Relaxed crystal structures

ZrRu2 (P63/mmc), relaxed in PBE:
{"group": "P6_3/mmc", "cell": {"a": 5.173, "c": 8.584}, "sites": [["Zr", "4f", "1/3", "2/3", 0.067], ["Ru", "2a", 0, 0, 0], ["Ru", "6h", 0.8283, 0.6566, 0.25]]}

ThOs2 (P63/mmc), no spin, relaxed in PBE:
{"group": "P6_3/mmc", "cell": {"a": 5.412, "c": 9.082}, "sites": [["Th", "4f", "1/3", "2/3", 0.0686], ["Os", "2a", 0, 0, 0], ["Os", "6h", 0.83, 0.66, 0.25]]}

YOs2 (P63/mmc), relaxed in PBE:
{"group": "P6_3/mmc", "cell": {"a": 5.31, "c": 8.897}, "sites": [["Y", "4f", "1/3", "2/3", 0.0657], ["Os", "2a", 0, 0, 0], ["Os", "6h", 0.8286, 0.6572, 0.25]]}

Ce2Os3Ir (P63/mmc), relaxed in PBE:
{"group": "P6_3/mmc", "cell": {"a": 5.329, "c": 9.032}, "sites": [["Ce", "4f", "1/3", "2/3", 0.0738], ["Ir", "2a", 0, 0, 0], ["Os", "6h", 0.8289, 0.6578, 0.25]]}

Y2Os3Ir (P63/mmc), relaxed in PBE:
{"group": "P6_3/mmc", "cell": {"a": 5.274, "c": 9.029}, "sites": [["Y", "4f", "1/3", "2/3", 0.0682], ["Ir", "2a", 0, 0, 0], ["Os", "6h", 0.829, 0.658, 0.25]]}

Y2Os3Pt (P63/mmc), no spin, relaxed in PBE:
{"group": "P6_3/mmc", "cell": {"a": 5.284, "c": 9.095}, "sites": [["Y", "4f", "1/3", "2/3", 0.0714], ["Pt", "2a", 0, 0, 0], ["Os", "6h", 0.828, 0.656, 0.25]]}

Ce2OsIr3 (P63/mmc), relaxed in PBE:
{"group": "P6_3/mmc", "cell": {"a": 5.423, "c": 8.685}, "sites": [["Ce", "4f", "1/3", "2/3", 0.0715], ["Os", "2a", 0, 0, 0], ["Ir", "6h", 0.8308, 0.6616, 0.25]]}

Ce2ReIr3 (P63/mmc), relaxed in PBE:
{"group": "P6_3/mmc", "cell": {"a": 5.495, "c": 8.513}, "sites": [["Ce", "4f", "1/3", "2/3", 0.0729], ["Re", "2a", 0, 0, 0], ["Ir", "6h", 0.8311, 0.6622, 0.25]]}

Ce2Os3Pt (P63/mmc), no spin, relaxed in PBE:
{"group": "P6_3/mmc", "cell": {"a": 5.36, "c": 9.034}, "sites": [["Ce", "4f", "1/3", "2/3", 0.0791], ["Pt", "2a", 0, 0, 0], ["Os", "6h", 0.8276, 0.6552, 0.25]]}

Y2ReOs3 (P63/mmc), no spin, relaxed in PBE:
{"group": "P6_3/mmc", "cell": {"a": 5.434, "c": 8.566}, "sites": [["Y", "4f", "1/3", "2/3", 0.0655], ["Re", "2a", 0, 0, 0], ["Os", "6h", 0.8274, 0.6548, 0.25]]}

Tm2WOs3 (P63/mmc), no spin, relaxed in PBE:
{"group": "P6_3/mmc", "cell": {"a": 5.47, "c": 8.423}, "sites": [["Tm", "4f", "1/3", "2/3", 0.0644], ["W", "2a", 0, 0, 0], ["Os", "6h", 0.8267, 0.6534, 0.25]]}

TmOs2 (P63/mmc), relaxed in PBE:
{"group": "P6_3/mmc", "cell": {"a": 5.29, "c": 8.78}, "sites": [["Tm", "4f", "1/3", "2/3", 0.0658], ["Os", "2a", 0, 0, 0], ["Os", "6h", 0.8276, 0.6552, 0.25]]}

Tm2TaOs3 (P63/mmc), no spin, relaxed in PBE:
{"group": "P6_3/mmc", "cell": {"a": 5.53, "c": 8.433}, "sites": [["Tm", "4f", "1/3", "2/3", 0.0655], ["Ta", "2a", 0, 0, 0], ["Os", "6h", 0.8259, 0.6518, 0.25]]}

Er2WOs3 (P63/mmc), relaxed in PBE:
{"group": "P6_3/mmc", "cell": {"a": 5.484, "c": 8.431}, "sites": [["Er", "4f", "1/3", "2/3", 0.0644], ["W", "2a", 0, 0, 0], ["Os", "6h", 0.8269, 0.6538, 0.25]]}
